Relaxed structures: Fm-3m MnSe(100) on Fd-3m Si(100)

1 cell of MnSe(100) on 2 of Si(100), with [011] along [011]; the film is strained by +0.7% and +0.5% in the plane and −0.1% along its normal. The learned potential PET-MAD placed the film on the substrate, for up to three pairs of terminations. DFT then relaxed up to 6 Å on each side of the interface, with the rest of the substrate held and the rest of the film rigid, and the same atoms of each slab alone.

The strained slab of Fm-3m MnSe(100) alone (18 Mn and 18 Se atoms), relaxed in r2SCAN+rVV10:
36
Lattice="3.8403 0 0 0 7.6806 0 0 0 35.84" pbc="T T F"
Se 1.67 1.299 7.021
Se 1.671 5.139 7.021
Mn 3.59 3.192 7.267
Mn 3.59 7.032 7.267
Mn 1.675 1.343 9.724
Mn 1.675 5.183 9.724
Se 3.595 3.249 9.85
Se 3.595 7.089 9.85
Se 1.67 1.31 12.529
Mn 3.591 3.231 12.529
Se 1.67 5.151 12.529
Mn 3.591 7.071 12.529
Mn 1.67 1.315 15.225
Se 3.591 3.235 15.225
Mn 1.67 5.155 15.225
Se 3.591 7.076 15.225
Se 1.67 1.32 17.921
Mn 3.591 3.24 17.921
Se 1.67 5.16 17.921
Mn 3.591 7.08 17.921
Mn 1.67 1.324 20.617
Se 3.591 3.244 20.617
Mn 1.67 5.165 20.617
Se 3.591 7.085 20.617
Se 1.67 1.329 23.314
Mn 3.591 3.249 23.314
Se 1.67 5.169 23.314
Mn 3.591 7.089 23.314
Se 3.591 3.244 26.005
Se 3.591 7.083 26.007
Mn 1.671 1.328 26.116
Mn 1.671 5.167 26.116
Mn 3.587 3.255 28.64
Mn 3.586 7.095 28.642
Se 1.666 1.331 28.856
Se 1.667 5.173 28.856
